Relaxed structures: amorphous SiO2/HfO2 with an oxide layer of 75% Yb and 25% Dy

Each slab has the added oxide between SiO2 below and HfO2 above. Learned potentials melted, quenched and relaxed it. DFT then relaxed only its middle, for up to 12 steps.

A slab (Dy2Hf24O108Si24Yb6), relaxed in r2SCAN:
164
Lattice="10.5 0 0 0 10.5 0 0 0 29" pbc="T T F"
O 7.487 4.775 5.121
O 4.785 4.361 5.231
O 6.222 2.207 5.393
O 2.153 3.563 5.59
O 9.976 4.324 5.555
O 9.567 6.902 5.586
Si 6.265 3.812 5.679
O 1.538 8.068 5.806
O 0.274 1.742 5.88
Si 8.825 5.439 5.884
O 8.296 1.01 6.047
O 9.984 9.557 5.975
O 6.051 10.086 5.953
Si 0.625 3.317 6.125
Si 3.409 4.463 6.113
O 2.889 5.972 6.135
O 4.306 8.141 6.21
Si 10.488 8.053 6.324
Si 6.728 1.001 6.377
Si 9.77 0.587 6.468
Si 2.859 7.511 6.575
Si 5.507 8.925 6.957
O 6.395 3.799 7.3
O 8.242 5.737 7.371
O 6.797 7.999 7.394
O 3.838 4.085 7.647
O 0.604 3.731 7.679
O 6.477 1.127 8.005
O 0.049 7.833 7.976
O 9.853 0.628 8.075
Si 7.15 6.618 8.188
O 2.609 7.785 8.159
Si 5.287 4.387 8.309
O 4.895 9.647 8.275
O 5.663 5.964 8.376
Si 5.271 0.557 8.993
Si 0.483 4.284 9.213
O 3.894 1.35 9.263
O 10.157 5.652 9.301
Si 9.71 7.353 9.327
O 8.049 6.95 9.503
Si 9.871 0.012 9.555
O 9.341 9.006 9.675
O 5.54 3.701 9.758
Yb 2.041 8.727 9.876
O 0.983 0.095 9.986
O 0.166 2.938 10.01
O 2.05 4.532 9.95
Yb 2.065 1.98 10.136
O 5.962 0.208 10.418
O 8.959 0.904 10.505
O 0.387 7.483 10.679
Si 6.305 3.84 11.172
O 7.664 3.017 11.387
O 6.482 5.509 11.388
O 7.007 8.498 11.466
Si 2.112 4.588 11.613
O 2.945 9.328 11.669
Si 8.502 1.656 11.837
Si 6.436 10.007 11.783
Si 7.256 6.955 11.933
Si 10.433 6.673 12.023
O 2.14 3.022 12.111
O 0.712 5.268 12.121
O 8.818 6.533 12.07
O 3.359 5.435 12.203
O 5.282 3.477 12.395
O 7.43 0.585 12.511
O 9.667 1.951 12.892
O 5.218 9.934 12.856
Si 3.596 9.86 13.031
Hf 5.096 5.453 13.272
O 6.429 6.906 13.335
O 0.339 7.548 13.323
O 3.15 0.898 13.466
Yb 1.06 1.743 13.744
Yb 4.819 2.183 14.232
O 3.263 8.928 14.329
O 6.205 4.266 14.624
O 10.064 5.389 14.793
Si 0.055 6.903 14.785
O 4.129 6.163 14.891
O 1.162 3.032 15.384
O 0.618 0.56 15.523
O 5.562 0.788 15.535
Yb 8.224 4.621 15.5
O 9.483 7.869 15.534
O 1.465 6.979 15.612
O 3.976 3.571 15.657
Dy 2.156 4.807 15.845
Hf 3.397 7.88 15.935
O 6.841 6.286 16.104
O 7.417 9.45 16.335
Hf 5.298 4.946 16.412
Si 5.965 10.126 16.528
Yb 0.164 9.319 16.623
O 9.188 3.168 16.659
O 4.96 8.825 16.755
Hf 0.343 2.026 16.945
Hf 7.945 7.657 16.956
O 3.705 6.131 17.287
O 6.735 3.986 17.37
O 2.117 8.774 17.378
O 9.685 0.433 17.631
O 8.984 5.753 17.704
O 1.92 4.397 18.025
O 5.885 0.142 18.102
O 9.574 8.24 18.223
O 1.961 1.525 18.273
Hf 8.416 3.857 18.498
O 7.094 7.63 18.831
O 10.129 2.643 18.994
O 4.377 2.589 19.073
Hf 2.699 6.3 19.065
Dy 2.396 9.95 19.155
O 7.62 2.251 19.439
Hf 2.555 3.122 19.357
O 3.898 7.897 19.41
Hf 5.684 8.836 19.4
Hf 9.26 0.859 19.473
Hf 9.304 6.739 19.489
Hf 5.831 1.473 19.625
O 0.691 6.141 19.777
O 3.705 4.951 19.941
O 7.974 5.2 19.959
O 7.437 10.291 20.008
O 0.463 10.383 20.008
O 4.35 10.448 20.019
O 2.336 3.621 21.559
O 5.838 3.618 21.558
O 9.333 3.62 21.557
O 2.34 8.871 21.564
O 5.834 8.869 21.557
O 9.335 8.869 21.56
O 2.336 0.899 21.756
O 5.834 0.897 21.756
O 9.335 0.896 21.754
O 2.337 6.149 21.754
O 5.836 6.146 21.752
O 9.336 6.148 21.754
Hf 0.585 5.036 22.041
Hf 4.086 5.035 22.04
Hf 7.585 5.035 22.041
Hf 0.586 10.286 22.045
Hf 4.085 10.284 22.045
Hf 7.584 10.285 22.042
Hf 2.336 2.372 23.144
Hf 5.835 2.372 23.145
Hf 9.334 2.372 23.142
Hf 2.338 7.62 23.146
Hf 5.836 7.621 23.142
Hf 9.336 7.621 23.145
O 0.583 3.668 23.515
O 4.087 3.667 23.516
O 7.586 3.669 23.518
O 0.585 8.917 23.52
O 4.089 8.916 23.522
O 7.583 8.918 23.517
O 0.585 1.227 23.569
O 4.084 1.225 23.571
O 7.586 1.226 23.567
O 0.587 6.475 23.568
O 4.087 6.473 23.567
O 7.586 6.475 23.566

A slab (Dy2Hf24O108Si24Yb6), relaxed in r2SCAN:
164
Lattice="10.5 0 0 0 10.5 0 0 0 29" pbc="T T F"
O 8.751 1.072 5.084
O 0.899 1.515 5.201
O 9.747 3.645 5.292
O 7.981 8.925 5.362
O 6.188 0.344 5.562
O 3.649 1.097 5.616
O 9.071 6.394 5.568
Si 9.928 2.061 5.672
Si 7.746 10.481 5.801
O 7.373 4.471 5.94
Si 8.949 4.845 6.073
Si 2.13 1.106 6.199
Si 8.864 7.868 6.243
O 10.311 8.581 6.322
Si 5.07 1.144 6.414
O 5.533 2.681 6.58
O 1.906 10.106 6.776
Si 6.373 3.944 7.091
O 9.815 1.931 7.301
O 2.064 2.247 7.333
O 8.029 0.079 7.407
O 5.334 5.141 7.432
Si 0.784 9.171 7.459
O 9.45 4.824 7.63
O 8.181 7.773 7.728
O 4.922 0.519 7.914
O 1.421 7.861 8.145
Si 9.256 0.728 8.24
O 7.304 3.575 8.384
O 10.433 10.126 8.471
O 3.167 4.187 8.581
Si 4.35 5.271 8.7
Si 2.384 2.801 8.796
O 3.718 6.763 8.78
O 5.955 8.471 8.812
Si 8.403 4.746 8.962
Si 4.979 9.766 8.963
Si 7.404 7.753 9.103
O 3.461 9.258 9.143
Si 2.647 7.854 9.275
O 7.579 6.144 9.386
O 3.39 1.764 9.615
O 8.687 0.93 9.745
O 1.163 2.988 9.837
O 5.033 5.079 10.158
O 8.089 8.742 10.199
O 5.441 0.141 10.254
O 8.876 4.061 10.304
Si 4.525 1.397 10.703
O 2.152 7.721 10.815
O 5.476 2.739 10.896
Si 8.581 10.124 10.869
Yb 7.674 2.512 11.044
Si 4.633 4.145 11.426
O 10.089 9.927 11.431
Si 1.525 3.157 11.452
O 3.042 3.821 11.482
O 7.673 0.433 11.908
O 1.607 1.669 12.121
O 4.103 1.109 12.204
O 0.469 4.03 12.22
Si 2.203 8.062 12.443
O 2.482 9.675 12.623
O 5.168 4.561 12.836
Si 2.692 0.751 12.906
O 8.288 2.726 12.975
O 0.635 8.065 13.043
Si 10.235 9.425 12.98
O 3.13 7.1 13.271
Hf 9.455 4.34 13.519
O 8.775 9.017 13.528
O 8.206 5.794 13.633
O 0.088 0.123 14.029
Yb 8.315 0.801 14.012
O 2.88 1.149 14.45
Dy 3.958 5.409 14.394
O 0.237 5.649 14.535
Yb 9.257 7.201 14.694
O 2.641 3.789 15.271
O 9.166 3.604 15.382
O 6.939 10.454 15.357
Si 3.07 2.265 15.664
O 5.511 5.63 15.743
Dy 0.546 10.348 16.246
O 9.059 0.982 16.339
O 4.573 2.153 16.308
Yb 0.24 4.643 16.336
Yb 7.229 4.688 16.256
O 8.875 6.028 16.455
O 1.839 1.699 16.624
O 8.888 8.923 16.567
Si 7.927 10.254 16.585
O 1.061 8.421 17.119
O 7.11 3.034 17.944
O 7.373 0.355 18.049
O 0.05 3.221 18.143
O 6.906 5.75 18.235
O 0.384 5.918 18.186
Yb 8.7 7.205 18.206
O 0.148 0.631 18.344
Hf 5.095 2.092 18.289
O 3.421 3.248 18.322
O 3.563 5.965 18.274
O 6.862 8.355 18.255
O 3.73 8.458 18.279
O 3.527 0.743 18.429
Hf 8.87 1.96 18.461
Hf 1.982 7.321 18.472
Hf 1.823 2.024 18.686
Hf 5.292 7.203 18.68
O 8.985 8.787 19.71
O 5.328 3.484 19.827
Hf 7.075 4.521 19.8
Hf 3.511 4.642 19.803
Hf 0.051 4.692 19.796
Hf 7.067 9.743 19.785
Hf 3.651 9.834 19.798
O 8.803 3.454 19.878
O 1.743 8.756 19.868
Hf 0.087 9.903 19.912
O 5.486 0.715 20.04
O 1.73 3.528 20.084
O 8.811 0.815 20.206
O 8.848 5.974 20.18
O 5.339 8.66 20.187
O 1.821 0.767 20.317
O 5.314 5.978 20.286
O 1.851 6.058 20.273
O 0.096 4.88 21.905
O 3.588 4.872 21.903
O 7.09 4.874 21.901
O 0.089 10.129 21.9
O 3.59 10.124 21.898
O 7.094 10.123 21.899
O 7.093 2.15 22.094
O 0.092 2.157 22.091
O 3.591 2.15 22.095
O 0.093 7.406 22.094
O 3.591 7.399 22.097
O 7.093 7.4 22.095
Hf 1.839 1.039 22.381
Hf 5.341 1.037 22.382
Hf 8.843 1.038 22.384
Hf 1.841 6.287 22.389
Hf 5.341 6.286 22.386
Hf 8.844 6.289 22.385
Hf 0.093 3.623 23.486
Hf 3.591 3.622 23.486
Hf 7.092 3.621 23.484
Hf 0.093 8.875 23.484
Hf 3.593 8.873 23.483
Hf 7.094 8.873 23.484
O 1.84 2.474 23.91
O 5.342 2.473 23.908
O 8.844 2.474 23.912
O 1.842 4.916 23.865
O 5.34 4.915 23.858
O 8.839 4.915 23.856
O 1.842 7.727 23.913
O 5.343 7.724 23.909
O 8.844 7.724 23.912
O 1.84 10.168 23.853
O 5.341 10.165 23.855
O 8.84 10.166 23.859

A slab (Dy2Hf24O108Si24Yb6), relaxed in r2SCAN:
164
Lattice="10.5 0 0 0 10.5 0 0 0 30" pbc="T T F"
O 8.5 3.417 5.369
O 6.526 1.433 5.887
Si 7.221 2.867 6.288
O 3.839 0.305 6.457
O 5.876 3.805 6.501
Si 9.366 3.855 6.758
Si 5.399 0.698 6.853
O 9.153 5.465 6.91
O 0.466 3.497 6.978
O 6.089 9.77 7.121
O 1.533 9.385 7.308
Si 2.679 0.043 7.604
O 8.234 2.994 7.64
O 3.312 3.668 7.601
O 7.688 7.738 7.699
O 1.906 1.447 7.836
Si 4.943 3.433 7.812
Si 1.785 3.06 7.903
O 5.182 1.82 8.044
Si 8.811 6.591 8.031
O 10.291 7.312 8.224
Si 6.584 8.789 8.288
Si 1.046 8.331 8.487
O 2.461 7.602 8.93
O 5.242 8.067 8.911
O 5.672 4.279 8.992
O 3.459 9.999 8.95
O 8.081 5.749 9.229
O 7.314 9.8 9.337
O 1.367 3.552 9.4
Si 3.756 8.474 9.482
O 0.505 9.265 9.701
Si 6.847 4.946 9.873
O 8.331 1.269 10.616
O 7.609 3.789 10.661
O 6.069 6.01 10.831
Si 7.85 10.251 10.774
Si 1.052 3.66 11
O 3.696 8.466 11.106
O 0.815 5.224 11.283
Si 0.111 9.095 11.266
O 9.017 9.308 11.338
Si 8.526 2.674 11.357
O 10.12 2.945 11.401
O 2.29 3.104 11.916
O 0.396 7.648 11.906
O 6.672 10.097 11.855
O 0.887 10.266 12.056
Si 5.895 6.329 12.388
O 4.896 2.558 12.517
Si 0.449 6.161 12.562
Si 3.75 8.318 12.727
O 7.737 2.617 12.807
O 4.378 6.756 12.913
O 6.829 7.579 12.853
Si 3.312 2.53 13.078
O 6.135 4.848 13.093
Si 6.254 3.137 13.227
Si 6.476 9.176 13.163
O 2.814 1.015 13.387
O 9.688 5.691 13.425
O 4.883 9.229 13.417
O 2.453 8.875 13.542
Si 1.647 10.364 13.497
O 1.756 6.063 13.556
O 3.374 3.406 14.458
O 7.167 9.812 14.453
O 0.602 0.176 14.663
O 6.142 3.03 14.82
Yb 5.001 4.95 15.086
Si 1.761 5.92 15.169
Yb 9.164 4.833 15.301
O 6.905 5.777 15.626
O 1.009 4.578 15.723
O 3.281 5.95 15.784
O 1.233 7.275 15.863
O 8.819 2.925 16.129
Yb 10.164 1.259 16.273
O 5.5 7.968 16.427
Hf 6.778 9.743 16.385
O 8.01 8.111 16.554
Dy 2.735 3.336 16.667
Si 6.85 6.98 16.705
Dy 6.759 2.591 16.922
Yb 3.121 8.04 16.919
O 8.365 0.301 16.992
O 5.481 0.607 16.995
O 1.614 1.635 17.022
O 4.964 4.119 17.049
O 9.184 5.954 16.963
Yb 10.139 7.929 17.076
O 1.46 9.359 17.347
O 6.663 6.503 18.265
O 3.204 6.693 18.613
Hf 1.749 0.335 18.67
O 10.284 1.231 18.72
O 3.655 9.336 18.702
O 3.506 1.441 18.766
O 6.888 4.035 18.802
O 0.168 6.763 18.849
O 9.825 9.154 18.797
O 6.797 9.376 18.781
O 6.903 1.457 18.914
O 0.082 4.12 18.937
O 3.165 4.14 18.858
Hf 5.083 5.21 18.943
Yb 8.742 5.365 18.948
Hf 5.153 0.276 19.132
Hf 8.571 0.187 19.185
Hf 1.618 5.467 19.412
O 5.139 6.885 20.292
O 8.517 6.979 20.343
Hf 3.386 8.088 20.329
O 1.635 1.657 20.435
Hf 3.355 2.727 20.405
Hf 10.395 2.721 20.368
Hf 6.951 2.814 20.448
Hf 6.832 8.053 20.35
Hf 10.365 8.089 20.386
O 1.601 9.421 20.54
O 8.665 1.645 20.642
O 5.133 1.677 20.652
O 5.088 4.209 20.71
O 8.623 4.138 20.842
O 1.721 6.896 20.799
O 5.104 9.434 20.826
O 1.66 4.147 20.931
O 8.525 9.467 20.883
O 3.362 3.041 22.484
O 6.859 3.045 22.486
O 10.365 3.049 22.482
O 3.364 8.293 22.475
O 6.863 8.296 22.479
O 10.363 8.298 22.483
O 3.365 0.319 22.677
O 6.865 0.324 22.672
O 10.365 0.325 22.669
O 3.363 5.567 22.671
O 6.865 5.571 22.674
O 10.362 5.575 22.68
Hf 1.61 4.456 22.966
Hf 5.113 4.452 22.965
Hf 8.614 4.459 22.967
Hf 1.614 9.707 22.961
Hf 5.115 9.706 22.961
Hf 8.615 9.707 22.962
Hf 3.364 1.79 24.068
Hf 6.865 1.79 24.067
Hf 10.365 1.792 24.064
Hf 3.364 7.04 24.058
Hf 6.864 7.043 24.062
Hf 10.364 7.045 24.068
O 1.61 3.084 24.44
O 5.109 3.085 24.444
O 8.616 3.083 24.437
O 1.616 8.335 24.434
O 5.113 8.335 24.433
O 8.613 8.337 24.435
O 1.612 0.641 24.49
O 5.117 0.643 24.489
O 8.615 0.642 24.49
O 1.616 5.894 24.491
O 5.114 5.894 24.485
O 8.611 5.895 24.496

A slab (Dy2Hf24O108Si24Yb6), relaxed in r2SCAN:
164
Lattice="10.5 0 0 0 10.5 0 0 0 29" pbc="T T F"
O 1.021 2.878 5.385
O 8.848 3.365 5.365
O 9.662 0.844 5.516
O 8.934 8.699 5.513
O 3.728 3.622 5.551
O 1.872 5.429 5.572
O 8.555 5.945 5.595
O 6.349 4.383 5.847
O 5.6 1.878 5.853
Si 10.038 2.383 5.905
Si 2.183 3.877 5.981
Si 7.954 4.515 6.111
O 3.03 7.819 6.199
Si 8.817 10.15 6.247
Si 5.149 3.364 6.299
Si 9.135 7.288 6.314
O 4.617 9.996 6.368
O 7.244 10.468 6.364
Si 1.817 6.752 6.527
O 0.26 7.228 6.492
Si 5.798 0.552 6.744
Si 4.233 8.568 7.034
O 5.679 7.827 7.229
O 10.024 2.492 7.533
O 2.139 3.711 7.602
O 8.171 4.303 7.727
O 8.223 7.359 7.673
O 9.385 9.998 7.749
O 4.959 3.397 7.927
O 2.187 6.271 8.039
O 5.723 0.973 8.326
Si 6.803 7.678 8.398
Si 9.48 3.697 8.475
O 3.749 8.803 8.548
O 1.15 9.013 8.546
O 0.044 4.913 8.578
Si 1.66 4.864 8.634
Si 10.202 9.527 9.03
Si 5.325 2.325 9.155
O 6.552 6.26 9.202
Si 2.473 8.87 9.53
O 6.911 8.892 9.452
O 9.11 3.158 9.887
O 10.204 0.324 10.024
O 9.403 8.417 9.976
O 4.026 2.01 10.117
O 2.364 4.871 10.105
O 6.547 2.772 10.2
O 2.151 7.531 10.415
O 4.541 6.794 10.509
O 2.695 10.158 10.487
Si 7.936 8.524 10.673
Si 6.051 6.197 10.757
Si 3.065 6.275 10.875
Si 7.985 2.977 10.987
Si 3.715 0.742 11.203
O 7.325 7.131 11.373
Si 9.988 0.908 11.541
O 5.1 0.088 11.634
O 8.333 1.508 11.676
O 0.316 2.247 11.726
O 5.848 4.952 11.718
O 7.807 9.419 11.988
Dy 1.973 3.428 12.074
O 8.295 4.098 12.117
O 3.097 5.544 12.304
O 2.915 1.378 12.47
O 10.251 10.277 12.633
O 0.335 4.99 12.806
Yb 6.576 0.745 12.881
O 2.76 8.053 12.947
O 5.526 7.765 13.099
Si 9.266 4.865 13.212
Yb 5.064 4.364 13.6
O 8.621 6.361 13.644
Hf 7.392 8.048 13.552
Yb 1.385 9.553 13.7
O 5.404 2.308 13.819
Si 4.104 7.983 13.795
O 2.971 3.764 14.03
Yb 1.838 6.017 14.09
O 7.121 9.883 14.377
O 9.096 4.189 14.676
O 4.092 9.383 14.675
O 3.958 6.704 14.825
Yb 3.419 1.843 14.871
O 0.777 7.799 14.878
O 1.698 0.563 15.109
O 6.252 5.058 15.307
O 7.13 7.501 15.558
Hf 8.258 5.609 15.796
O 1.709 5.438 16.104
Si 3.783 9.519 16.301
Hf 5.396 6.524 16.402
O 4.234 0.524 16.591
Dy 6.965 9.895 16.561
O 2.376 8.917 16.68
Yb 0.535 0.041 16.869
O 3.493 2.884 16.885
Hf 1.014 7.308 16.921
O 9.641 6.501 17.005
O 8.968 9.637 16.974
O 4.919 8.558 17.05
O 8.441 4.379 17.345
O 6.479 1.336 17.546
O 9.543 1.719 17.544
O 4.044 5.6 17.52
Hf 2.392 4.405 17.704
O 6.467 6.192 18.013
Hf 7.88 2.705 18.143
O 0.407 8.732 18.168
Hf 4.619 1.916 18.314
O 1.583 0.955 18.416
O 1.273 6.092 18.543
O 0.759 3.691 18.59
O 6.992 9.035 18.695
O 6.06 3.426 18.805
Hf 9.909 5.333 18.838
Hf 9.081 8.912 18.905
Hf 0.147 1.877 19.231
Hf 5.166 5.228 19.198
Hf 5.147 8.844 19.237
O 4.306 0.137 19.391
O 3.654 3.716 19.422
O 9.052 6.988 19.637
O 9.243 0.237 19.674
O 8.989 3.492 19.658
O 4.27 7.113 19.671
O 5.155 1.86 21.28
O 10.402 1.857 21.261
O 5.153 5.358 21.28
O 10.402 5.352 21.265
O 5.155 8.854 21.279
O 10.403 8.857 21.263
O 2.627 1.856 21.468
O 7.874 1.853 21.464
O 2.628 5.352 21.47
O 7.873 5.354 21.458
O 2.629 8.857 21.469
O 7.874 8.853 21.455
Hf 8.991 0.103 21.742
Hf 8.991 3.604 21.743
Hf 8.993 7.104 21.742
Hf 3.743 0.107 21.762
Hf 3.745 3.604 21.766
Hf 3.746 7.105 21.763
Hf 1.15 1.853 22.851
Hf 6.41 1.852 22.862
Hf 1.154 5.351 22.853
Hf 6.41 5.353 22.859
Hf 1.154 8.855 22.85
Hf 6.412 8.851 22.858
O 5.114 0.107 23.234
O 10.358 0.109 23.216
O 5.115 3.608 23.239
O 10.36 3.603 23.218
O 5.114 7.105 23.239
O 10.361 7.105 23.217
O 2.299 0.104 23.283
O 7.558 0.098 23.276
O 2.302 3.601 23.287
O 7.558 3.605 23.276
O 2.3 7.104 23.279
O 7.559 7.104 23.273

A slab (Dy2Hf24O108Si24Yb6), relaxed in r2SCAN:
164
Lattice="10.5 0 0 0 10.5 0 0 0 29" pbc="T T F"
O 0.058 4.29 5.089
O 0.013 8.662 5.081
O 9.067 2.102 5.197
O 8.322 10.027 5.159
O 1.52 6.485 5.331
O 8.272 7.332 5.354
O 2.578 8.879 5.42
O 6.614 1.457 5.478
O 2.605 4.09 5.454
O 8.034 4.657 5.551
Si 9.034 8.709 5.73
Si 8.101 0.973 5.833
Si 9.26 3.594 5.758
Si 1.323 4.971 5.828
Si 1.286 8.006 5.809
O 4.821 10.1 5.844
O 4.25 2.17 5.938
O 4.728 7.453 5.975
Si 5.319 1.043 6.334
O 4.949 4.838 6.276
Si 3.943 8.838 6.27
Si 3.852 3.66 6.366
Si 8.076 6.075 6.358
Si 5.199 6.271 6.981
O 6.773 6.34 7.242
O 9.481 3.463 7.375
O 9.29 6.03 7.439
O 1.049 8.034 7.421
O 9.126 8.83 7.355
O 8.233 0.871 7.456
O 1.112 4.947 7.456
O 3.565 8.89 7.849
O 5.707 0.946 7.924
O 3.523 3.583 7.926
Si 10.117 4.784 8.079
O 4.507 6.543 8.428
Si 10.39 8.672 8.357
Si 7.152 0.854 8.675
O 1.491 1.993 8.703
O 0.211 10.213 8.712
Si 4.089 7.985 9.069
Si 2.719 2.95 9.151
O 7.443 9.991 9.494
Si 0.61 0.944 9.67
O 7.27 2.046 9.732
O 10.208 4.915 9.689
O 10.27 7.886 9.78
O 5.263 8.75 9.803
O 2.22 4.243 10.014
O 7.433 7.304 9.952
O 9.842 1.815 10.22
O 3.673 2.153 10.192
O 2.963 7.782 10.208
Si 6.805 8.726 10.304
Si 0.933 4.805 10.742
O 1.464 0.361 10.887
Si 8.416 2.26 10.912
O 8.274 3.818 11.232
O 1.314 6.365 11.302
Si 10.467 7.525 11.326
Dy 7.638 5.77 11.358
Si 2.966 6.978 11.617
Si 3.774 1.753 11.743
O 3.983 5.775 11.772
O 6.812 9.032 11.895
O 4.118 0.216 12.103
O 0.636 3.986 12.07
O 9.426 6.594 12.076
O 8.066 1.365 12.208
O 5.056 2.539 12.37
O 0.343 8.646 12.417
Yb 2.136 9.952 12.611
Yb 6.309 0.383 12.67
O 2.401 2.07 12.662
O 2.835 7.94 12.874
Yb 4.704 4.406 13.187
Si 1.447 3.279 13.268
O 6.613 5.517 13.392
O 2.579 4.219 13.984
O 0.283 2.777 14.291
Yb 10.469 7.726 14.413
O 8.306 7.355 14.501
Si 7.249 6.144 14.718
O 6.521 10.41 14.713
O 0.096 5.659 14.844
O 1.634 10.244 14.77
O 5.011 3.723 15.178
O 9.324 9.532 15.352
Dy 10.314 0.963 15.475
Hf 7.457 8.985 15.519
O 6.144 7.038 15.596
O 7.86 5.023 15.77
Hf 10.026 4.241 15.946
Yb 3.096 3.977 16.069
O 1.224 7.896 16.269
Yb 6.589 3.334 16.419
O 8.751 2.485 16.505
O 1.131 3.201 16.648
Hf 2.27 9.653 16.631
O 1.018 0.519 17.284
O 4.11 10.093 17.412
O 3.426 2.436 17.496
O 2.886 5.536 17.479
O 7.228 8.599 17.504
O 10.319 5.385 17.637
Hf 6.291 6.641 17.593
O 5.538 4.816 17.721
O 6.51 1.874 17.958
Hf 1.39 6.827 18.005
Hf 1.497 2.188 18.394
O 2.373 8.558 18.392
O 9.031 10.381 18.487
O 7.949 6.483 18.609
Hf 8.423 1.784 18.688
Hf 4.667 1.564 18.82
O 10.037 2.996 18.842
O 4.876 7.142 18.857
Hf 8.71 8.521 19.034
Hf 3.914 5.011 19.216
O 10.335 7.463 19.22
Hf 4.205 9.023 19.165
Hf 9.218 5.047 19.336
O 2.723 0.836 19.533
O 2.238 3.718 19.583
O 7.707 3.742 19.74
O 5.604 10.466 19.674
O 4.876 3.278 19.778
O 2.35 6.322 19.915
O 8.265 1.206 20.658
O 0.459 1.626 20.847
O 0.066 4.948 20.931
O 3.274 9.171 20.919
O 8.369 6.019 21.033
O 4.952 5.233 21.15
O 8.541 8.849 21.089
O 5.857 8.607 21.231
Hf 1.746 0.056 21.431
Hf 1.46 3.402 21.395
Hf 6.444 3.714 21.416
Hf 6.886 10.453 21.498
O 5.749 1.792 21.571
Hf 1.352 6.663 21.652
O 0.894 8.632 21.767
O 2.773 1.952 21.922
Hf 7.024 7.136 22.178
Hf 9.443 1.638 22.341
O 2.388 4.858 22.401
O 8.077 3.133 22.463
Hf 9.232 4.946 22.558
Hf 4.231 8.773 22.634
Hf 9.616 8.916 22.8
O 6.954 5.209 22.865
O 2.935 7.186 22.86
O 8.266 0.094 23.006
O 0.264 0.188 22.951
Hf 4.359 1.543 23.004
O 0.04 3.326 22.984
Hf 4.242 5.446 22.965
O 10.315 6.606 23.044
O 5.55 10.354 23.124
O 3.037 10.335 23.164
O 5.32 7.159 23.397
O 4.689 3.493 23.479
O 8.082 7.894 23.571

A slab (Dy2Hf24O108Si24Yb6), relaxed in r2SCAN:
164
Lattice="10.5 0 0 0 10.5 0 0 0 29" pbc="T T F"
O 4.976 3.59 5.25
O 7.311 4.863 5.302
O 5.118 6.359 5.311
O 6.064 8.851 5.363
O 5.819 0.955 5.452
O 8.28 0.032 5.583
O 0.345 1.408 5.629
O 8.697 2.614 5.556
O 3.318 1.573 5.729
Si 5.746 4.946 5.767
Si 4.845 2.131 6.002
Si 5.002 7.804 6.04
O 3.46 8.271 5.966
Si 6.719 10.214 5.987
Si 9.296 1.217 6.133
Si 8.514 4.124 6.114
O 9.864 5.05 6.06
Si 1.825 1.175 6.307
O 1.703 10.051 6.312
O 1.164 7.209 6.518
Si 2.095 8.552 6.792
Si 0.31 5.913 7.092
O 5.679 4.941 7.399
O 5.481 2.404 7.512
O 1.847 2.175 7.595
O 7.958 3.794 7.611
O 5.318 7.782 7.64
O 6.62 9.999 7.625
O 9.252 0.925 7.762
O 1.253 4.799 7.824
Si 6.4 3.652 8.083
O 9.771 6.56 8.117
O 2.117 8.838 8.391
Si 1.799 3.466 8.573
Si 5.643 9.071 8.574
Si 8.29 10.399 8.62
O 8.858 8.914 8.791
O 4.357 10.012 8.892
O 3.325 3.476 9.157
Si 9.513 7.497 9.389
O 7.394 0.692 9.643
Si 2.823 9.68 9.559
O 6.448 4.044 9.667
O 2.018 0.564 9.75
O 0.872 3 9.812
O 6.375 8.601 9.895
O 8.317 6.875 10.204
O 0.384 7.729 10.153
O 5.267 2.009 10.625
Si 3.974 3.045 10.605
Si 1.415 1.743 10.709
O 2.606 8.828 10.925
Si 7.107 7.589 11.033
Si 6.674 1.198 11.055
Si 6.005 4.743 11.155
O 6.081 6.354 11.203
O 4.398 4.432 11.252
O 2.804 2.246 11.466
Si 1.23 8.055 11.52
O 0.202 1.225 11.581
O 8.044 1.685 11.777
O 6.008 0.105 11.996
O 1.642 6.688 12.27
O 7.644 8.404 12.282
O 6.662 3.997 12.391
O 0.238 8.861 12.489
Si 9.468 1.689 12.6
O 9.027 5.824 12.744
O 9.84 3.188 12.998
Yb 4.269 0.82 13.128
O 9.499 0.544 13.725
Si 9.494 4.627 13.705
Yb 9.23 7.589 13.77
O 2.626 10.308 13.768
Si 1.625 6.28 13.876
Yb 7.216 10.238 13.873
O 4.503 2.604 14.115
O 0.5 5.136 14.223
O 3.105 5.84 14.258
Hf 6.528 3.462 14.367
Yb 0.784 9.92 14.36
O 7.143 1.72 14.541
O 1.063 7.659 14.666
O 5.212 10.257 14.667
O 8.309 4.384 14.786
O 7.925 8.704 14.961
O 5.269 7.268 15.718
Dy 3.791 9.012 15.715
O 5.486 4.126 16.011
O 9.491 7.024 15.993
Yb 3.811 2.632 16.128
Hf 4.005 5.8 16.081
O 1.675 10.021 16.331
O 2.536 4.257 16.563
Dy 7.33 7.388 16.608
O 2.652 7.154 16.651
Hf 0.628 7.333 16.978
O 2.394 1.955 17.742
O 4.586 9.488 17.669
O 10.375 2.06 17.855
O 4.962 2.173 17.859
O 7.487 2.251 17.872
O 0.26 5.557 17.947
Hf 1.186 3.702 18.032
O 4.757 5.444 17.993
O 7.645 5.598 17.998
O 10.482 9.018 17.964
Hf 1.057 0.356 18.087
O 7.55 8.928 18.086
Yb 6.353 0.34 18.186
Hf 6.356 3.933 18.303
O 2.495 7.43 19.268
O 2.516 0.122 19.424
Hf 3.712 2.031 19.431
Hf 8.879 2.11 19.375
O 2.568 3.946 19.421
Hf 9.124 5.426 19.371
Hf 3.786 8.984 19.442
Hf 9.024 9.203 19.417
Hf 3.618 5.812 19.532
O 7.844 0.401 19.675
O 10.321 0.337 19.829
O 7.807 3.846 19.765
O 10.344 3.783 19.81
O 5.019 0.378 19.909
O 5.088 3.702 19.922
O 9.676 7.301 19.866
O 4.978 7.35 19.967
O 3.843 2.073 21.548
O 9.094 2.069 21.547
O 3.846 5.566 21.543
O 9.093 5.571 21.543
O 3.843 9.083 21.54
O 9.092 9.082 21.539
O 1.119 2.071 21.747
O 6.369 2.068 21.737
O 1.116 5.569 21.74
O 6.367 5.564 21.744
O 1.116 9.073 21.737
O 6.366 9.068 21.74
Hf 0 0.321 22.032
Hf 5.25 0.319 22.029
Hf 0.002 3.818 22.035
Hf 5.25 3.815 22.034
Hf 0.003 7.321 22.027
Hf 5.256 7.317 22.03
Hf 2.587 2.07 23.134
Hf 7.834 2.066 23.13
Hf 2.588 5.569 23.126
Hf 7.838 5.565 23.128
Hf 2.587 9.073 23.124
Hf 7.839 9.07 23.126
O 3.876 0.321 23.502
O 9.125 0.318 23.504
O 3.878 3.82 23.506
O 9.126 3.82 23.503
O 1.441 7.321 23.549
O 3.88 7.322 23.496
O 9.13 7.322 23.496
O 1.434 0.318 23.558
O 6.683 0.319 23.555
O 1.438 3.822 23.561
O 6.686 3.814 23.559
O 6.691 7.316 23.555
